Relaxed structures: amorphous Hf54Ti30Ta16 oxide

A learned potential made each cell by melting and quenching, and DFT then relaxed it at 0 K.

A cell of the glass, with its volume free (Hf17O67Ta6Ti9), relaxed in r2SCAN+rVV10:
99
Lattice="10.5559 0 0 0 10.5559 0 0 0 10.5559" pbc="T T T"
O 7.224 9.893 0.082
O 9.961 0.747 0.213
Ti 5.38 6.75 0.336
O 7.338 7.205 0.304
O 9.855 6.381 0.568
O 2.823 9.306 0.567
O 7.796 3.455 0.688
O 2.649 3.756 0.678
O 5.324 2.904 0.813
O 3.629 6.602 0.834
Hf 1.015 4.797 0.921
Hf 1.247 0.06 1.028
Hf 8.152 5.466 1.106
O 9.088 9.078 1.343
Hf 9.385 2.367 1.355
O 5.388 8.453 1.448
O 1.445 6.979 1.537
Ti 4.278 10.097 1.471
O 6.092 5.434 1.561
Ti 7.266 8.689 1.582
O 2.974 0.938 1.803
Ti 10.355 7.873 1.948
O 9.726 4.355 2.242
O 0.589 1.741 2.378
O 5.572 0.5 2.531
Ta 5.285 3.837 2.452
O 7.979 7.059 2.624
O 0.784 9.351 2.697
Ta 2.901 6.658 2.844
O 8.545 1.23 2.907
O 1.666 5.022 2.967
O 3.216 8.608 3.034
O 3.795 3.041 3.162
O 4.355 5.536 3.291
O 7.293 9.333 3.448
O 6.57 3.041 3.532
O 10.358 6.946 3.533
Ti 6.792 0.741 3.746
Hf 2.2 2.088 3.798
Ta 10.472 5.14 4.111
O 3.352 0.409 4.399
O 6.595 5.719 4.418
Ta 7.226 7.572 4.413
Ta 2.072 9.477 4.432
O 0.23 3.141 4.509
Hf 9.748 1.366 4.557
O 1.002 0.525 4.711
O 2.812 6.861 4.751
O 8.877 4.874 5.022
O 5.489 7.93 4.993
O 8.012 2.158 5.315
O 6.072 0.466 5.375
Hf 4.734 6.053 5.417
Hf 7.119 3.968 5.456
O 2.357 3.115 5.565
O 0.707 8.592 5.602
O 5.07 4.023 5.705
O 0.883 5.434 5.717
O 8.394 7.786 5.811
O 9.038 10.511 5.807
O 3.091 9.049 6.02
Ti 4.429 10.512 6.153
Ti 0.69 3.637 6.537
Hf 2.065 7.215 6.721
O 10.136 2.135 6.849
O 3.915 1.436 6.905
O 3.396 5.586 6.92
Hf 9.675 8.91 6.871
O 6.348 6.175 6.953
Hf 3.685 3.44 7.095
Hf 8.047 1.363 7.285
O 7.169 3.407 7.393
O 5.14 9.705 7.625
O 10.205 4.663 7.811
O 0.315 7.314 7.755
O 1.73 3.126 8.013
O 7.815 10.001 8.14
O 10.301 10.389 8.297
O 2.883 7.859 8.385
Ta 6.967 6.691 8.609
O 8.713 7.723 8.649
O 6.365 1.412 8.681
Hf 0.202 1.893 8.918
O 4.534 3.182 8.931
Ti 10.081 6.026 8.905
O 8.708 2.16 9.031
Ti 6.026 10.231 9.071
O 5.644 7.87 9.287
Hf 6.721 3.353 9.398
O 8.214 5.269 9.398
O 5.816 5.365 9.575
O 1.259 5.823 9.707
Hf 9.115 9.609 9.842
O 1.862 1.186 9.942
Hf 2.144 7.693 10.134
O 4.715 0.324 10.422
Hf 3.582 2.233 10.436
O 0.029 3.316 10.508
O 0.459 8.84 10.469

A cell of the glass, with its volume free (Hf18O66Ta4Ti10), relaxed in r2SCAN+rVV10:
98
Lattice="10.6527 0 0 0 10.6527 0 0 0 10.6527" pbc="T T T"
Hf 5.791 0.25 0.056
Ti 8.882 1.172 0.097
O 0.644 3.637 0.144
O 7.682 5.012 0.092
Hf 6.232 6.475 0.119
Hf 9.692 4.893 0.318
Hf 3.425 8.449 0.299
O 1.539 9.51 0.307
O 6.979 2.064 0.636
O 7.743 10.441 0.626
O 4.27 6.59 0.732
O 9.916 8.856 0.821
Ti 1.415 2.134 0.868
O 5.603 8.914 0.929
O 10.425 1.09 1.001
Ti 3.646 4.854 1.225
O 5.306 4.15 1.413
O 2.896 3.041 1.666
Hf 8.075 8.678 1.687
O 5.175 0.679 1.949
Ti 0.564 9.957 1.898
O 7.119 6.774 1.981
O 3.289 9.116 2.155
O 9.688 5.223 2.261
O 1.717 0.937 2.515
Hf 6.145 2.524 2.493
O 2.619 5.673 2.554
Ta 5.003 9.332 2.868
O 9.553 10.081 2.904
O 7.474 3.965 3.125
Ti 8.263 5.753 3.153
O 0.997 8.785 3.2
O 6.989 9.547 3.256
Ti 2.704 2.21 3.412
O 8.962 7.583 3.356
O 4.571 2.543 3.769
O 1.564 3.625 3.763
O 5.019 7.683 3.78
O 7.174 1.593 4.021
Ta 10.074 8.82 4.313
Ta 2.316 5.49 4.413
O 9.947 2.366 4.455
O 4.854 10.109 4.629
Hf 8.221 3.211 4.945
O 3.795 4.66 5.001
O 8.626 5.299 4.95
Hf 6.914 10.533 5.106
O 2.694 7.26 5.186
O 2.675 2.1 5.327
O 10.521 7.281 5.502
O 8.763 9.667 5.51
Hf 0.736 2.95 5.618
O 6.323 3.587 5.708
Hf 4.681 8.175 5.688
Ta 4.612 2.931 5.76
O 0.958 5.003 5.76
O 0.592 9.673 5.778
O 5.459 1.23 6.407
O 5.309 6.442 6.46
O 6.36 9.02 6.517
O 8.026 1.022 6.644
O 9.51 3.665 6.67
Hf 9.635 5.817 6.738
Hf 1.503 8.071 6.651
O 3.334 9.075 7.036
O 0.261 1.548 7.054
Hf 9.85 10.499 7.148
O 4.243 3.804 7.439
O 8.078 6.706 7.483
O 3.17 1.215 7.699
O 2.916 6.165 7.723
Ti 6.617 1.344 7.83
O 0.391 7.003 7.947
Ti 4.679 5.833 7.968
O 1.487 3.556 8.186
O 1.081 9.642 8.241
Hf 7.302 8.303 8.306
O 7.445 2.925 8.365
O 9.249 9.029 8.427
Ti 2.851 10.308 8.362
Hf 10.154 2.883 8.475
O 10.028 4.912 8.763
O 6.711 10.468 8.834
O 9.504 0.921 9.049
Hf 3.326 2.795 8.968
O 5.482 7.361 8.97
Hf 1.47 5.553 9.082
O 5.653 4.862 9.405
O 5.245 2.002 9.472
O 2.212 7.489 9.701
Hf 0.237 8.365 9.778
O 4.051 10.019 9.778
Ti 6.825 3.511 9.956
O 2.207 1.482 10.088
O 3.05 4.57 10.093
O 8.965 3.01 10.303
O 7.679 7.832 10.313
O 0.193 6.454 10.556

A cell of the glass, with its volume free (Hf17O69Ta6Ti10), relaxed in r2SCAN+rVV10:
102
Lattice="10.7735 0 0 0 10.7735 0 0 0 10.7735" pbc="T T T"
O 5.27 10.324 0.006
Hf 9.313 1.877 0.136
Hf 9.639 9.217 0.26
O 2.149 9.501 0.32
Ti 1.144 4.222 0.434
O 3.429 1.173 0.491
O 7.413 1.243 0.451
Ta 8.051 5.61 0.498
O 7.691 9.395 0.605
O 4.961 3.623 0.817
Ta 4.934 5.474 0.838
Hf 5.487 1.675 0.901
O 0.379 2.575 0.948
O 6.404 6.816 1.02
O 10.176 0.2 1.12
O 9.11 7.194 1.128
O 4.062 8.003 1.197
Hf 5.93 8.815 1.404
O 1.629 6.929 1.511
O 10.502 4.911 1.741
O 2.206 3.827 1.941
Hf 2.203 1.652 1.976
O 7.582 4.714 2.105
O 0.139 8.835 2.052
Hf 2.46 8.671 2.217
O 8.979 2.549 2.25
O 5.109 0.048 2.417
Hf 10.551 6.824 2.434
O 4.181 5.448 2.566
O 2.039 10.584 2.836
O 6.191 2.301 2.911
Ti 10.55 3.307 2.855
Ti 10.691 10.573 2.964
O 0.449 1.57 3.239
O 6.052 8.402 3.323
O 3.536 2.164 3.361
Ta 7.647 3.385 3.614
O 9.026 10.458 3.596
Ta 2.925 4.501 3.778
Ti 5.047 1.065 3.888
O 3.113 8.485 4.087
O 9.447 4.162 4.185
O 9.859 7.29 4.192
O 1.122 3.751 4.329
O 2.139 6.058 4.469
Ti 4.925 8.611 4.652
O 0.521 9.594 4.678
O 6.768 4.532 4.768
O 6.426 10.735 4.759
O 8.146 1.98 4.916
O 4.113 10.529 5.045
Ti 8.214 0.172 5.138
O 4.066 4.096 5.131
O 4.628 6.9 5.278
Ti 2.231 10.291 5.357
O 8.11 8.761 5.502
Ta 9.989 8.497 5.669
Hf 10.573 4.035 5.945
Hf 5.472 5.253 6.119
O 5.291 1.763 6.197
Hf 2.594 7.063 6.216
O 1.953 0.99 6.274
O 0.421 7.052 6.346
O 5.581 8.85 6.446
O 9.626 10.599 6.413
O 2.454 9.017 6.581
Ti 5.515 10.739 6.614
O 10.467 2.267 6.709
O 6.961 6.183 7.245
O 1.309 4.25 7.261
O 3.819 5.731 7.283
Hf 7.281 8.123 7.347
O 7.259 0.071 7.398
O 9.465 4.999 7.351
O 9.338 8.108 7.561
O 5.98 3.945 7.669
Ti 9.282 1.136 7.841
Hf 1.457 2.08 7.959
Ti 5.086 2.371 7.953
O 3.417 2.983 8.014
O 4.692 0.148 8.237
O 8.151 2.472 8.2
O 1.874 6.817 8.249
Hf 10.488 6.619 8.359
Hf 7.797 4.507 8.523
Hf 2.634 4.873 8.646
O 2.101 0.452 8.902
O 10.535 1.79 9.134
O 6.739 8.744 9.083
O 3.522 8.597 9.218
O 8.778 6.202 9.489
Hf 6.903 10.662 9.543
O 8.99 10.738 9.514
O 5.739 1.865 9.592
O 1.887 3.302 9.835
O 0.137 8.139 9.828
Ta 3.433 10.361 9.826
O 0.863 5.597 9.96
O 6.52 5.102 10.149
Hf 2.128 7.55 10.223
O 3.497 5.789 10.378
O 8.763 3.871 10.457

A cell of the glass, with its volume free (Hf18O66Ta4Ti10), relaxed in r2SCAN+rVV10:
98
Lattice="10.5473 0 0 0 10.5473 0 0 0 10.5473" pbc="T T T"
O 2.48 9.803 0.03
O 5.594 0.784 0.158
O 6.355 6.567 0.603
O 3.711 6.14 0.735
O 7.309 9.298 0.669
Ti 1.846 6.017 0.762
O 9.959 8.686 0.799
Hf 6.377 2.608 0.926
Hf 9.32 0.044 0.954
Ti 9.167 4.577 1.015
O 4.66 3.726 1.149
O 4.671 8.422 1.16
O 2.171 2.571 1.322
O 7.474 4.164 1.507
O 7.88 1.278 1.62
O 0.116 5.852 1.717
Ti 6.671 7.87 1.733
Ta 3.095 9.204 1.706
O 1.824 7.838 1.949
O 0.285 0.553 2.383
O 9.952 3.547 2.442
O 3.236 0.42 2.487
O 2.272 5.194 2.578
Hf 4.251 5.26 2.616
O 8.222 7.226 2.603
Hf 10.253 7.672 2.586
Ta 1.786 1.575 2.805
O 5.801 1.787 2.831
Ti 6.988 0.303 3.06
O 8.782 9.921 3.096
O 5.878 6.487 3.249
O 6.104 9.277 3.167
Hf 0.541 4.615 3.531
O 4.177 3.742 3.791
O 0.517 8.748 4.013
O 3.451 8.992 4.006
O 9.902 6.209 4.15
O 1.591 2.92 4.157
Ti 10.137 10.22 4.34
Hf 7.865 6.088 4.363
Hf 5.549 2.761 4.623
O 7.266 4.031 4.592
O 3.728 6.245 4.616
Hf 5.108 7.866 4.634
O 1.691 0.476 4.738
O 7.15 1.081 4.781
O 9.919 1.449 5.054
O 7.13 7.768 5.19
O 10.109 3.906 5.307
O 4.368 1.37 5.623
Ta 3.227 10.105 5.595
Hf 8.425 2.63 5.672
O 5.151 9.631 5.827
O 9.503 9.465 5.958
Hf 1.076 2.145 6.156
Ti 3.661 5.677 6.377
O 8.336 6.048 6.427
O 1.601 5.919 6.507
O 5.127 7.02 6.495
Ti 6.339 0.473 6.58
O 6.331 2.502 6.637
O 2.569 3.412 6.603
O 4.904 4.331 6.561
O 2.608 8.753 6.708
Hf 10.16 5.048 6.984
O 8.238 1.143 7.145
O 2.476 0.782 7.17
Hf 7.05 7.469 7.248
O 7.191 9.595 7.408
Hf 3.92 2.338 7.542
O 8.447 3.766 7.46
Ti 9.255 9.908 7.627
O 0 0.86 7.711
O 0.238 3.259 7.746
Hf 1.681 7.386 7.947
O 5.379 0.692 8.149
Hf 6.465 4.009 8.107
O 10.392 6.538 8.206
O 3.458 6.46 8.314
O 0.456 9.107 8.502
O 6.376 5.963 8.561
O 8.556 8.205 8.576
Hf 9.271 2.236 8.844
Hf 1.501 0.291 9.11
O 4.684 3.553 9.059
O 5.601 8.554 9.083
O 2.805 1.917 9.298
O 8.371 0.282 9.52
O 7.225 2.79 9.544
Ta 6.482 10.196 9.572
Hf 4.927 6.833 9.786
Ti 9.808 7.503 9.759
O 1.3 7.174 10.011
O 9.674 3.583 10.23
O 1.979 4.555 10.177
O 0.062 1.045 10.262
Ti 3.202 3.308 10.47
O 8.948 6.185 10.467

A cell of the glass, with its volume free (Hf17O67Ta6Ti9), relaxed in r2SCAN+rVV10:
99
Lattice="10.6577 0 0 0 10.6577 0 0 0 10.6577" pbc="T T T"
Hf 7.638 1.212 0.221
Hf 10.394 4.336 0.25
O 7.858 9.899 0.28
Hf 1.286 7.506 0.429
O 7.413 7.46 0.377
O 8.349 4.295 0.584
O 2.543 9.404 0.587
O 1.595 3.592 0.688
O 5.244 0.124 0.82
Hf 6.217 8.904 1.12
O 10.511 6.163 1.28
O 0.654 0.302 1.394
O 3.529 5.028 1.417
O 6.238 5.059 1.524
O 4.01 2.218 1.69
O 6.852 2.182 1.834
O 9.645 3.034 2.132
Ta 2.747 3.378 2.27
O 5.154 7.63 2.289
O 1.32 8.041 2.387
Ti 1.895 9.754 2.353
Ta 7.658 4.007 2.529
Ta 10.298 1.352 2.714
O 8.926 8.194 2.843
Hf 5.156 1.021 2.85
Hf 4.818 5.668 2.88
O 8.779 0.325 2.954
O 8.477 5.636 2.987
Ti 9.992 6.657 3.046
O 6.303 9.89 3.016
O 3.645 10.068 3.015
O 1.42 2.344 3.1
O 3.528 4.271 3.805
O 6.09 4.366 3.831
O 0.167 4.971 3.813
O 1.036 10.546 3.808
Hf 4.718 8.695 4.121
Hf 8.043 9.384 4.078
O 3.681 1.746 4.329
O 8.438 3.41 4.31
O 6.233 1.822 4.4
O 4.095 6.824 4.472
O 0.061 7.479 4.6
O 10.314 1.77 4.663
O 6.563 7.989 4.724
Hf 1.768 1.358 5.018
Hf 4.862 3.228 5.241
Ta 10.359 3.791 5.153
Ti 7.787 2.124 5.524
O 5.131 10.069 5.53
O 8.153 0.274 5.74
O 1.386 3.191 5.831
O 8.661 8.429 5.826
O 2.77 8.66 5.817
O 1.854 6.162 6.089
Ta 0.934 8.039 6.083
O 4.601 4.968 6.281
Ti 3.697 6.416 6.32
O 0.146 9.798 6.378
O 10.073 5.17 6.479
Ti 6.976 7.63 6.528
O 6.571 3.029 6.606
O 7.384 5.955 6.62
O 9.075 2.895 6.666
O 2.528 0.637 6.751
Ti 9.069 9.874 6.965
O 4.179 2.527 7.07
Hf 3.952 9.886 7.06
O 4.995 7.764 7.198
Hf 8.42 4.57 7.688
O 0.319 7.409 7.771
Hf 0.955 5.429 7.878
O 7.629 8.729 7.975
O 3.033 6.181 8.226
O 0.801 1.49 8.372
Ta 2.657 1.953 8.354
Ti 5.664 2.68 8.399
O 2.129 3.802 8.517
O 4.384 0.582 8.583
O 3.091 9.021 8.743
O 9.443 10.217 8.745
O 6.879 4.077 8.924
O 10.058 4.257 8.928
O 8.488 6.328 9.099
Ti 4.187 7.486 9.143
O 6.8 1.484 9.154
O 4.293 3.153 9.558
O 5.118 5.88 9.682
Hf 8.697 8.351 9.669
Hf 0.292 0.349 9.93
O 1.152 5.732 9.945
Hf 3.217 4.902 10.002
O 5.206 8.781 10.043
O 2.45 0.974 10.065
Ti 3.843 10.297 10.207
O 10.619 8.776 10.334
Hf 6.993 5.581 10.362
O 9.571 1.618 10.618
O 3.161 7.027 10.598

A cell of the glass, with its volume free (Hf17O69Ta6Ti10), relaxed in r2SCAN+rVV10:
102
Lattice="10.7317 0 0 0 10.7317 0 0 0 10.7317" pbc="T T T"
O 10.227 2.023 0.188
O 4.303 1.587 0.309
Ti 6.223 8.068 0.33
Hf 8.615 3.243 0.474
O 2.94 9.061 0.53
O 7.046 1.872 0.58
Hf 2.953 6.877 0.693
O 9.381 7.533 0.681
O 9.691 4.989 0.772
O 6.78 6.307 0.809
O 1.466 0.665 0.938
O 3.898 5.057 1.114
Hf 3.224 3.086 1.385
O 1.105 6.841 1.531
O 4.778 7.456 1.576
O 8.974 10.39 1.68
O 6.956 8.824 1.781
O 7.404 4.278 1.926
Hf 10.399 0.943 2.01
Hf 8.476 6.248 1.968
Hf 2.774 10.182 2.174
O 9.209 2.545 2.411
Hf 5.573 5.26 2.358
O 1.789 3.661 2.593
O 4.852 3.286 2.716
O 3.103 1.468 2.812
O 4.745 10.277 2.843
O 0.786 9.835 2.859
Ti 8.388 9.361 3.017
Hf 0.753 7.806 3.249
O 9.422 7.808 3.238
O 2.85 8.364 3.24
Hf 5.406 8.33 3.336
O 6.981 6.867 3.425
Ti 8.107 3.421 3.603
O 0.612 1.406 3.73
Hf 4.99 1.394 3.722
O 6.981 1.814 3.679
O 9.027 5.145 3.718
O 4.57 6.265 3.857
O 6.969 9.596 4.252
O 9.37 10.576 4.267
Hf 1.977 2.809 4.355
O 6.481 4.598 4.428
O 1.647 6.522 4.645
Ta 0.65 10.591 5.034
O 8.954 2.641 5.068
O 3.081 4.343 5.131
O 2.503 10.283 5.063
O 3.739 1.939 5.248
Hf 7.929 6.053 5.219
O 0.704 8.618 5.169
O 4.7 8.718 5.204
Hf 7.926 0.878 5.257
Ti 4.637 5.046 5.306
O 0.414 3.943 5.381
Hf 2.763 8.178 5.491
O 5.851 0.787 5.735
Ti 0.59 5.684 5.893
O 0.983 1.627 6.069
O 9.747 6.487 6.057
O 4.115 6.452 6.443
O 7.22 7.518 6.519
Hf 5.939 9.465 6.537
Ti 10.38 2.681 6.62
O 5.39 3.667 6.658
O 7.975 4.635 6.703
O 7.831 10.085 6.668
O 10.603 10.306 6.789
Ta 4.527 1.946 7.065
O 8.863 1.588 7.196
O 1.429 5.558 7.483
O 2.475 8.644 7.459
O 3.004 2.636 7.815
O 4.68 0.114 7.906
Ti 6.914 4.043 8.009
O 5.099 8.376 7.954
O 0.382 3.165 8.226
Ti 4.727 6.466 8.203
Ti 8.192 7.259 8.216
Ta 8.878 10.645 8.203
O 9.401 8.703 8.275
Hf 0.773 9.29 8.342
O 6.396 5.774 8.46
O 5.841 2.3 8.632
Ta 2.065 4.229 8.744
O 3.814 4.933 8.712
O 9.469 6.149 8.956
O 2.13 10.667 9.142
Hf 3.77 9.384 9.232
O 7.48 0.141 9.323
O 10.438 0.137 9.305
O 8.028 3.638 9.356
O 7.252 7.994 9.538
O 0.935 7.907 9.744
O 4.012 7.328 9.759
Ti 1.079 1.336 10.04
Ta 5.882 1.074 10.165
O 1.633 5.448 10.209
O 2.105 2.902 10.287
O 5.366 9.857 10.418
Ta 10.578 6.481 10.456
